Relaxed surfaces of Pd5Se4 (P21/c)

Miller indices refer to the conventional cell with roughly a = 6.7 Å, b = 4.7 Å, c = 11.2 Å, beta = 102.2°. A slab's termination, or an adsorbate's site, needn't be the most stable one. Unless it was free, the lattice is the bulk crystal's, which may come from another functional.

A (10-2) slab with C added as an adsorbate (1 C, 40 Pd and 32 Se atoms), relaxed in RPBE with the first 36 atoms held:
73
Lattice="9.4498 0 0 0 15.7381 0 0 0 22.4761" pbc="T T F"
Se 3.916 2.492 5.963
Se 8.641 2.492 5.963
Se 3.171 10.361 5.963
Se 7.896 10.361 5.963
Pd 0.611 4.514 6.187
Pd 5.336 4.514 6.187
Pd 1.752 12.383 6.187
Pd 6.477 12.383 6.187
Se 2.382 6.241 6.402
Se 7.106 6.241 6.402
Se 4.706 14.111 6.402
Se 9.431 14.111 6.402
Pd 0.637 0.774 7.078
Pd 5.362 0.774 7.078
Pd 1.726 8.643 7.078
Pd 6.451 8.643 7.078
Pd 2.188 2.978 7.665
Pd 6.913 2.978 7.665
Pd 0.174 10.847 7.665
Pd 4.899 10.847 7.665
Pd 3.752 5.179 8.23
Pd 8.477 5.179 8.23
Pd 3.335 13.048 8.23
Pd 8.06 13.048 8.23
Se 0.187 7.513 8.66
Se 4.912 7.513 8.66
Se 2.175 15.382 8.66
Se 6.9 15.382 8.66
Pd 3.826 1.437 9.189
Pd 8.551 1.437 9.189
Pd 3.262 9.306 9.189
Pd 7.986 9.306 9.189
Se 0.48 3.473 9.367
Se 5.205 3.473 9.367
Se 1.882 11.342 9.367
Se 6.607 11.342 9.367
Se 2.83 5.473 10.599
Se 7.5 5.668 10.593
Se 4.241 13.542 10.622
Se 8.98 13.53 10.59
Pd 6.171 7.727 10.791
Pd 0.89 15.572 10.78
Pd 5.631 15.569 10.787
Pd 1.49 7.524 10.897
Se 4.633 9.616 11.239
Se 2.551 1.596 11.335
Se 7.252 1.643 11.304
Se 9.317 9.455 11.324
Pd 6.015 4.024 11.748
Pd 0.986 11.856 11.74
Pd 1.31 3.864 11.783
Pd 5.73 11.877 11.776
Pd 2.536 14.076 12.317
Pd 7.303 14.057 12.308
Pd 9.151 6.055 12.353
Pd 4.359 6.266 12.436
C 2.518 7.291 12.653
Pd 4.126 0.505 12.913
Pd 8.8 0.535 12.897
Pd 7.736 8.377 12.887
Pd 3.473 8.878 13.301
Se 4.804 2.869 13.63
Se 9.346 2.914 13.634
Se 7.146 10.796 13.569
Se 2.3 11.039 13.741
Pd 7.506 4.606 13.844
Pd 8.895 12.541 13.791
Pd 2.932 4.436 13.868
Pd 4.164 12.658 13.854
Se 1.485 6.438 14.049
Se 0.819 14.596 14.027
Se 5.642 14.607 14.045
Se 6.227 6.745 14.054

A (10-2) slab with C added as an adsorbate (1 C, 40 Pd and 32 Se atoms), relaxed in RPBE with the first 36 atoms held:
73
Lattice="9.4498 0 0 0 15.7381 0 0 0 22.4761" pbc="T T F"
Se 3.916 2.492 5.963
Se 8.641 2.492 5.963
Se 3.171 10.361 5.963
Se 7.896 10.361 5.963
Pd 0.611 4.514 6.187
Pd 5.336 4.514 6.187
Pd 1.752 12.383 6.187
Pd 6.477 12.383 6.187
Se 2.382 6.241 6.402
Se 7.106 6.241 6.402
Se 4.706 14.111 6.402
Se 9.431 14.111 6.402
Pd 0.637 0.774 7.078
Pd 5.362 0.774 7.078
Pd 1.726 8.643 7.078
Pd 6.451 8.643 7.078
Pd 2.188 2.978 7.665
Pd 6.913 2.978 7.665
Pd 0.174 10.847 7.665
Pd 4.899 10.847 7.665
Pd 3.752 5.179 8.23
Pd 8.477 5.179 8.23
Pd 3.335 13.048 8.23
Pd 8.06 13.048 8.23
Se 0.187 7.513 8.66
Se 4.912 7.513 8.66
Se 2.175 15.382 8.66
Se 6.9 15.382 8.66
Pd 3.826 1.437 9.189
Pd 8.551 1.437 9.189
Pd 3.262 9.306 9.189
Pd 7.986 9.306 9.189
Se 0.48 3.473 9.367
Se 5.205 3.473 9.367
Se 1.882 11.342 9.367
Se 6.607 11.342 9.367
Se 7.585 5.646 10.641
Se 2.868 5.716 10.598
Se 4.268 13.533 10.608
Se 8.946 13.487 10.618
Pd 1.469 7.716 10.786
Pd 6.199 7.687 10.787
Pd 0.873 15.509 10.784
Pd 5.643 15.568 10.798
Se 2.531 1.53 11.335
Se 4.554 9.487 11.307
Se 9.262 9.496 11.314
Se 7.31 1.601 11.361
Pd 1.389 3.853 11.698
Pd 0.981 11.817 11.749
Pd 6.103 3.97 11.788
Pd 5.702 11.811 11.751
Pd 2.553 14.012 12.31
Pd 7.245 13.98 12.325
Pd 9.298 6.146 12.357
Pd 4.544 6.173 12.358
Pd 8.827 0.391 12.931
Pd 4.114 0.48 12.923
Pd 7.74 8.342 12.896
Pd 3.006 8.367 12.898
Se 4.758 2.897 13.621
C 1.206 3.525 13.626
Se 7.047 10.727 13.585
Se 2.335 10.761 13.587
Pd 2.839 4.582 13.832
Pd 8.843 12.426 13.796
Pd 4.118 12.48 13.794
Pd 7.645 4.634 13.918
Se 6.28 6.647 14.036
Se 0.831 14.424 14.04
Se 5.541 14.495 14.046
Se 1.543 6.749 14.077
Se 9.252 2.719 14.439

A (10-2) slab (40 Pd and 32 Se atoms), relaxed in RPBE with the first 36 atoms held:
72
Lattice="9.4498 0 0 0 15.7381 0 0 0 22.4761" pbc="T T F"
Se 3.916 2.492 5.963
Se 8.641 2.492 5.963
Se 3.171 10.361 5.963
Se 7.896 10.361 5.963
Pd 0.611 4.514 6.187
Pd 5.336 4.514 6.187
Pd 1.752 12.383 6.187
Pd 6.477 12.383 6.187
Se 2.382 6.241 6.402
Se 7.106 6.241 6.402
Se 4.706 14.111 6.402
Se 9.431 14.111 6.402
Pd 0.637 0.774 7.078
Pd 5.362 0.774 7.078
Pd 1.726 8.643 7.078
Pd 6.451 8.643 7.078
Pd 2.188 2.978 7.665
Pd 6.913 2.978 7.665
Pd 0.174 10.847 7.665
Pd 4.899 10.847 7.665
Pd 3.752 5.179 8.23
Pd 8.477 5.179 8.23
Pd 3.335 13.048 8.23
Pd 8.06 13.048 8.23
Se 0.187 7.513 8.66
Se 4.912 7.513 8.66
Se 2.175 15.382 8.66
Se 6.9 15.382 8.66
Pd 3.826 1.437 9.189
Pd 8.551 1.437 9.189
Pd 3.262 9.306 9.189
Pd 7.986 9.306 9.189
Se 0.48 3.473 9.367
Se 5.205 3.473 9.367
Se 1.882 11.342 9.367
Se 6.607 11.342 9.367
Se 2.842 5.66 10.606
Se 7.566 5.659 10.607
Se 4.245 13.528 10.607
Se 8.97 13.527 10.607
Pd 1.462 7.696 10.788
Pd 6.187 7.695 10.788
Pd 0.899 15.563 10.787
Pd 5.624 15.564 10.788
Se 2.55 1.619 11.319
Se 7.276 1.619 11.319
Se 4.536 9.489 11.32
Se 9.26 9.489 11.32
Pd 1.388 3.955 11.74
Pd 6.112 3.954 11.741
Pd 0.973 11.822 11.741
Pd 5.697 11.823 11.74
Pd 4.546 6.153 12.311
Pd 9.271 6.155 12.31
Pd 2.539 14.022 12.31
Pd 7.264 14.023 12.31
Pd 4.092 0.491 12.901
Pd 8.818 0.491 12.901
Pd 2.992 8.36 12.901
Pd 7.717 8.36 12.902
Se 0.021 2.896 13.57
Se 4.743 2.897 13.57
Se 2.34 10.765 13.573
Se 7.064 10.765 13.572
Pd 2.966 4.618 13.787
Pd 7.693 4.617 13.786
Pd 4.118 12.485 13.786
Pd 8.842 12.485 13.787
Se 1.549 6.643 14.013
Se 6.275 6.64 14.014
Se 0.811 14.508 14.013
Se 5.536 14.51 14.013

A (10-2) slab with CH3 added as an adsorbate (1 C, 3 H, 40 Pd and 32 Se atoms), relaxed in RPBE with the first 36 atoms held:
76
Lattice="9.4498 0 0 0 15.7381 0 0 0 22.4761" pbc="T T F"
Se 3.916 2.492 5.963
Se 8.641 2.492 5.963
Se 3.171 10.361 5.963
Se 7.896 10.361 5.963
Pd 0.611 4.514 6.187
Pd 5.336 4.514 6.187
Pd 1.752 12.383 6.187
Pd 6.477 12.383 6.187
Se 2.382 6.241 6.402
Se 7.106 6.241 6.402
Se 4.706 14.111 6.402
Se 9.431 14.111 6.402
Pd 0.637 0.774 7.078
Pd 5.362 0.774 7.078
Pd 1.726 8.643 7.078
Pd 6.451 8.643 7.078
Pd 2.188 2.978 7.665
Pd 6.913 2.978 7.665
Pd 0.174 10.847 7.665
Pd 4.899 10.847 7.665
Pd 3.752 5.179 8.23
Pd 8.477 5.179 8.23
Pd 3.335 13.048 8.23
Pd 8.06 13.048 8.23
Se 0.187 7.513 8.66
Se 4.912 7.513 8.66
Se 2.175 15.382 8.66
Se 6.9 15.382 8.66
Pd 3.826 1.437 9.189
Pd 8.551 1.437 9.189
Pd 3.262 9.306 9.189
Pd 7.986 9.306 9.189
Se 0.48 3.473 9.367
Se 5.205 3.473 9.367
Se 1.882 11.342 9.367
Se 6.607 11.342 9.367
Se 2.866 5.672 10.621
Se 7.556 5.655 10.614
Se 4.245 13.534 10.601
Se 8.954 13.517 10.612
Pd 1.486 7.717 10.771
Pd 6.181 7.692 10.795
Pd 0.871 15.547 10.773
Pd 5.621 15.569 10.785
Se 2.501 1.602 11.283
Se 7.281 1.631 11.332
Se 4.546 9.502 11.311
Se 9.259 9.49 11.313
Pd 1.39 3.98 11.731
Pd 0.957 11.814 11.741
Pd 5.703 11.836 11.74
Pd 6.176 3.978 11.837
Pd 9.286 6.212 12.264
Pd 2.517 13.992 12.29
Pd 7.255 14.039 12.316
Pd 4.556 6.16 12.362
Pd 4.016 0.42 12.868
Pd 8.829 0.508 12.904
Pd 3.004 8.383 12.892
Pd 7.719 8.391 12.9
Se 0.071 2.938 13.602
Se 4.594 2.857 13.577
Se 2.326 10.77 13.58
Se 7.052 10.782 13.585
Pd 2.871 4.691 13.847
Pd 7.805 4.718 13.817
Pd 4.11 12.48 13.781
Pd 8.837 12.493 13.788
Se 1.513 6.719 14.009
Se 0.812 14.511 14.01
Se 5.514 14.508 14.017
Se 6.301 6.675 14.051
H 6.321 2.112 15.322
C 5.417 2.723 15.394
H 5.648 3.731 15.752
H 4.673 2.24 16.036
